Relaxed structures: Fm-3m Rh(100) on Cmcm ZrSi2(010)

2 cells of Rh(100) on 1 of ZrSi2(010), with [010] along [001]; the film is strained by −3.0% and −3.5% in the plane and +2.8% along its normal. The learned potential PET-MAD placed the film on the substrate, for up to three pairs of terminations. DFT then relaxed up to 6 Å on each side of the interface, with the rest of the substrate held and the rest of the film rigid, and the same atoms of each slab alone.

The interface (Rh14Si8Zr4), relaxed in r2SCAN+rVV10:
26
Lattice="3.6636 0 0 0 3.682 0 0 0 40.32" pbc="T T F"
Zr 2.744 3.681 7.295
Si 0.914 1.838 7.633
Si 2.747 1.84 9.32
Zr 0.915 3.68 10.227
Si 2.748 0 12.341
Si 0.916 1.841 12.339
Zr 2.748 1.841 14.477
Si 0.916 0 15.272
Si 2.745 0 16.786
Zr 0.913 1.841 17.575
Si 0.91 0.001 19.741
Si 2.743 1.842 19.745
Rh 2.742 0.001 21.255
Rh 0.91 1.842 21.663
Rh 0.91 0.001 23.538
Rh 2.741 1.842 23.543
Rh 2.741 0.001 25.491
Rh 0.909 1.842 25.454
Rh 0.91 0.001 27.42
Rh 2.742 1.842 27.42
Rh 2.742 0.001 29.364
Rh 0.91 1.842 29.364
Rh 2.742 1.84 31.302
Rh 0.91 3.681 31.302
Rh 2.744 0.001 33.196
Rh 0.912 1.841 33.196

The strained slab of Fm-3m Rh(100) alone (Rh14), relaxed in r2SCAN+rVV10:
14
Lattice="3.6636 0 0 0 3.682 0 0 0 25.6" pbc="T T F"
Rh 2.75 0.007 6.991
Rh 0.918 1.848 6.991
Rh 0.918 0.007 8.895
Rh 2.75 1.848 8.895
Rh 2.749 0.007 10.848
Rh 0.918 1.849 10.848
Rh 0.918 0.008 12.801
Rh 2.749 1.849 12.801
Rh 2.749 0.008 14.745
Rh 0.918 1.849 14.745
Rh 0.918 0.006 16.683
Rh 2.75 1.847 16.683
Rh 2.752 0.007 18.577
Rh 0.92 1.848 18.577

The interface (Rh14Si8Zr4), relaxed in r2SCAN+rVV10:
26
Lattice="3.6636 0 0 0 3.682 0 0 0 40.32" pbc="T T F"
Si 2.745 1.839 6.996
Zr 0.913 3.681 7.585
Si 2.746 0.001 9.702
Si 0.916 1.842 9.699
Zr 2.748 1.841 11.85
Si 0.916 0 12.645
Si 2.748 0 14.186
Zr 0.916 1.841 14.981
Si 0.916 0 17.134
Si 2.748 1.841 17.138
Zr 2.747 0 19.264
Si 0.916 1.841 20.193
Rh 0.916 0.001 21.69
Rh 2.747 1.842 21.695
Rh 2.747 0.001 23.693
Rh 0.915 1.842 23.701
Rh 0.915 0.001 25.613
Rh 2.747 1.842 25.614
Rh 2.747 0.001 27.569
Rh 0.915 1.842 27.569
Rh 0.916 0.001 29.513
Rh 2.747 1.842 29.513
Rh 0.916 1.841 31.451
Rh 2.748 3.682 31.451
Rh 0.918 0.001 33.345
Rh 2.75 1.842 33.345

The interface (Rh14Si8Zr4), relaxed in r2SCAN+rVV10:
26
Lattice="3.6636 0 0 0 3.682 0 0 0 40.32" pbc="T T F"
Si 2.749 0.001 6.933
Si 0.911 1.836 6.931
Zr 2.746 1.838 9.106
Si 0.915 3.68 9.847
Si 2.748 0 11.406
Zr 0.916 1.841 12.201
Si 0.916 0 14.337
Si 2.748 1.841 14.339
Zr 2.748 0.002 16.46
Si 0.915 1.844 17.444
Zr 0.921 0.005 19.496
Si 2.753 1.847 20.162
Rh 2.753 0.006 21.738
Rh 0.921 1.847 21.771
Rh 2.752 1.848 23.746
Rh 0.921 0.006 23.784
Rh 2.752 0.007 25.684
Rh 0.921 1.848 25.679
Rh 0.921 0.007 27.637
Rh 2.752 1.848 27.637
Rh 2.753 0.007 29.581
Rh 0.921 1.848 29.581
Rh 0.921 0.005 31.519
Rh 2.753 1.846 31.519
Rh 2.755 0.006 33.413
Rh 0.923 1.847 33.413
